Relaxed surfaces of Sc5Se4S (I4/m)

Miller indices refer to the conventional cell with roughly a = 8.6 Å, c = 5.4 Å. A slab's termination, or an adsorbate's site, needn't be the most stable one. Unless it was free, the lattice is the bulk crystal's, which may come from another functional.

A (310) slab (4 S, 20 Sc and 16 Se atoms), relaxed in r2SCAN:
40
Lattice="5.3973 0 0 2.6986 13.5763 0 0 0 23.5052" pbc="T T F"
Se 5.397 0.046 7.336
Se 2.699 2.743 7.345
Se 2.699 8.166 7.437
Se 5.397 10.822 7.39
S 5.397 5.411 7.526
Sc 5.397 2.807 7.869
Sc 2.699 5.466 7.902
Sc 5.397 7.982 7.91
Sc 2.699 10.929 7.888
Sc 5.397 13.572 7.93
Sc 2.699 2.581 10.104
Sc 5.397 5.463 10.122
Sc 5.397 11.053 10.131
Sc 2.699 13.573 10.105
Sc 2.699 8.09 10.224
S 2.699 0.028 10.473
Se 5.397 2.72 10.509
Se 2.699 5.366 10.534
Se 5.397 8.208 10.541
Se 2.699 10.849 10.524
Se 2.699 2.78 12.971
Se 5.397 5.426 12.997
S 2.699 8.117 13.032
Se 5.397 10.873 12.981
Se 2.699 13.514 12.964
Sc 2.699 0.056 13.281
Sc 5.397 2.683 13.384
Sc 2.699 5.565 13.402
Sc 5.397 8.149 13.4
Sc 2.699 10.669 13.374
Sc 5.397 0.164 15.595
Sc 2.699 2.68 15.603
Sc 5.397 5.339 15.637
Sc 2.699 8.15 15.575
Sc 5.397 10.794 15.618
S 5.397 2.735 15.979
Se 2.699 10.9 16.116
Se 5.397 13.556 16.068
Se 2.699 5.403 16.16
Se 5.397 8.099 16.169

A (001) slab (4 S, 20 Sc and 16 Se atoms), relaxed in r2SCAN:
40
Lattice="8.5864 0 0 0 8.5864 0 0 0 22.9959" pbc="T T F"
Se 5.981 0.85 7.142
Se 0.85 2.606 7.142
Se 7.737 5.981 7.142
Se 2.606 7.737 7.142
S 4.293 4.293 7.44
Sc 3.431 1.804 7.65
Sc 6.783 3.431 7.65
Sc 1.804 5.156 7.65
Sc 5.156 6.783 7.65
Sc 0 0 7.695
Sc 6.19 0.807 9.909
Sc 0.807 2.396 9.909
Sc 7.779 6.19 9.909
Sc 2.396 7.779 9.909
Sc 4.293 4.293 10.087
S 0 0 10.218
Se 3.474 1.69 10.265
Se 6.896 3.474 10.265
Se 1.69 5.113 10.265
Se 5.113 6.896 10.265
Se 5.984 0.82 12.731
Se 0.82 2.603 12.731
Se 7.767 5.984 12.731
Se 2.603 7.767 12.731
S 4.293 4.293 12.778
Sc 0 0 12.909
Sc 3.486 1.897 13.087
Sc 6.689 3.486 13.087
Sc 1.897 5.101 13.087
Sc 5.101 6.689 13.087
Sc 6.097 0.862 15.346
Sc 0.862 2.49 15.346
Sc 4.293 4.293 15.301
Sc 7.724 6.097 15.346
Sc 2.49 7.724 15.346
S 0 0 15.556
Se 3.444 1.687 15.853
Se 6.899 3.444 15.853
Se 1.687 5.143 15.853
Se 5.143 6.899 15.853
